Relaxed point defects in BaNb4O6 (P4/mmm)

Each is one defect in a periodic cell, named by the atoms that it adds and removes. Nearby atoms may have rearranged, and its site needn't be the most stable one. Unless it was free, the lattice is the bulk crystal's, which may come from another functional.

One interstitial He atom (Ba5HeNb20O30), relaxed in r2SCAN with the lattice free:
56
Lattice="4.1968 0.0004 8.2302 8.3944 -4.1978 -0.0006 4.1969 8.3951 0.0004" pbc="T T T"
O 6.302 6.294 0
Ba 4.203 -0.005 0.196
O 8.401 -2.111 1.993
O 2.104 -0.006 2.006
O 6.301 -0.005 2
O 10.507 -0.003 1.992
O 4.205 2.099 2.005
O 8.404 2.103 1.992
O 6.3 4.194 1.999
O 10.502 4.19 1.998
O 4.203 6.293 1.999
O 8.399 6.284 2.006
Nb 6.309 -2.117 2.086
Nb 10.494 -2.095 2.086
Nb 6.31 2.106 2.086
Nb 10.502 2.097 2.077
Nb 6.292 6.283 2.089
O 8.401 -0.004 4.032
Nb 8.401 -2.106 4.106
O 4.202 -0.004 4.098
Nb 6.3 -0.004 4.106
Nb 10.502 -0.004 4.104
Nb 4.203 2.096 4.115
Nb 8.4 2.098 4.104
Nb 12.599 2.095 4.113
O 4.205 4.194 4.106
Nb 6.302 4.194 4.115
O 8.4 4.195 4.106
Nb 10.499 4.194 4.113
O 12.598 4.191 4.106
Nb 8.4 6.291 4.114
Nb 6.301 8.389 4.115
Nb 10.5 -2.101 6.141
He 8.4 -0.003 6.114
Nb 6.302 2.093 6.142
Nb 10.498 2.096 6.142
Nb 6.301 6.294 6.14
Nb 10.499 6.292 6.141
O 8.401 -2.164 6.216
O 12.597 -2.102 6.223
O 6.239 -0.004 6.218
O 10.561 -0.002 6.217
O 12.599 2.106 6.223
O 8.4 2.157 6.216
O 6.29 4.196 6.223
O 10.498 4.194 6.222
O 14.707 4.192 6.223
O 8.398 6.281 6.224
O 10.495 -2.103 8.229
Ba 4.207 -0.005 8.22
Ba 12.595 -0.002 8.223
O 6.305 2.092 8.229
O 10.497 2.095 8.228
O 14.698 2.097 8.224
Ba 8.399 4.191 8.22
Ba 12.599 4.197 8.22
